Relaxed point defects in Zr2As2O9 (Cmce)

Each is one defect in a periodic cell, named by the atoms that it adds and removes. Nearby atoms may have rearranged, and its site needn't be the most stable one. Unless it was free, the lattice is the bulk crystal's, which may come from another functional.

One O vacancy (As16O71Zr16), relaxed in r2SCAN:
103
Lattice="6.774 -8.9896 0 -6.774 -8.9896 0 0 -17.9792 -12.3035" pbc="T T T"
O 0 -26.957 -12.297
O 0 -18.017 -12.28
Zr 0 -34.244 -11.659
Zr -3.334 -29.644 -11.591
Zr 3.334 -29.644 -11.591
Zr 0 -25.164 -11.577
O -1.216 -29.721 -11.302
O 1.216 -29.721 -11.302
O -4.632 -25.166 -11.263
O -2.176 -25.205 -11.285
O 2.176 -25.205 -11.285
O 4.632 -25.166 -11.263
O -1.224 -20.724 -11.303
O 1.224 -20.724 -11.303
O -3.443 -27.655 -10.831
O 3.443 -27.655 -10.831
O 0 -23.181 -10.833
As 0 -30.779 -10.515
As -3.405 -26.051 -10.453
As 3.405 -26.051 -10.453
As 0 -21.57 -10.463
O 0 -25.84 -9.621
O -3.371 -21.345 -9.632
O 3.371 -21.345 -9.632
O 0 -16.625 -9.619
O 0 -30.265 -8.878
O -3.395 -25.831 -8.818
O 3.395 -25.831 -8.818
O 0 -21.356 -8.824
As 0 -26.053 -7.983
As -3.377 -21.563 -7.996
As 3.377 -21.563 -7.996
As 0 -17.041 -8.009
O 0 -18.669 -7.756
O 0 -27.651 -7.596
O -3.379 -23.171 -7.625
O 3.379 -23.171 -7.625
O -1.225 -25.184 -7.169
O 1.225 -25.184 -7.169
O -4.603 -20.71 -7.17
O -2.158 -20.7 -7.168
O 2.158 -20.7 -7.168
O 4.603 -20.71 -7.17
O -1.225 -16.216 -7.151
O 1.225 -16.216 -7.151
Zr 0 -20.657 -6.859
Zr 0 -11.687 -6.942
Zr -3.388 -16.16 -6.847
Zr 3.388 -16.16 -6.847
O -3.394 -17.974 -6.153
O 3.394 -17.974 -6.153
O 0 -13.492 -6.166
O 0 -22.464 -6.145
Zr 0 -24.296 -5.45
Zr 0 -15.289 -5.451
Zr -3.404 -19.788 -5.445
Zr 3.404 -19.788 -5.445
O -1.223 -19.726 -5.155
O 1.223 -19.726 -5.155
O -4.613 -15.255 -5.125
O 4.613 -15.255 -5.125
O -2.164 -15.238 -5.136
O 2.164 -15.238 -5.136
O -1.23 -10.762 -5.137
O 1.23 -10.762 -5.137
O 0 -17.272 -4.652
O -3.411 -12.779 -4.662
O 3.411 -12.779 -4.662
O 0 -8.299 -4.687
As 0 -18.884 -4.309
As -3.39 -14.388 -4.305
As 3.39 -14.388 -4.305
As 0 -9.914 -4.305
O 0 -14.656 -3.459
O -3.399 -10.106 -3.477
O 3.399 -10.106 -3.477
O 0 -5.635 -3.482
O 0 -19.14 -2.672
O -3.366 -14.623 -2.668
O 3.366 -14.623 -2.668
O 0 -10.128 -2.666
As 0 -14.377 -1.839
As -3.405 -9.894 -1.839
As 3.405 -9.894 -1.839
As 0 -5.444 -1.848
O 0 -12.77 -1.504
O -3.455 -8.287 -1.457
O 3.455 -8.287 -1.457
O 0 -3.831 -1.482
O -1.21 -15.213 -0.956
O 1.21 -15.213 -0.956
O -4.619 -10.777 -1.021
O 4.619 -10.777 -1.021
O -2.167 -10.724 -1.007
O 2.167 -10.724 -1.007
O -1.227 -6.286 -1.02
O 1.227 -6.286 -1.02
Zr 0 -10.815 -0.651
Zr -3.379 -6.302 -0.7
Zr 3.379 -6.302 -0.7
Zr 0 -1.905 -0.726
O -3.381 -4.496 -0.001
O 3.381 -4.496 -0.001
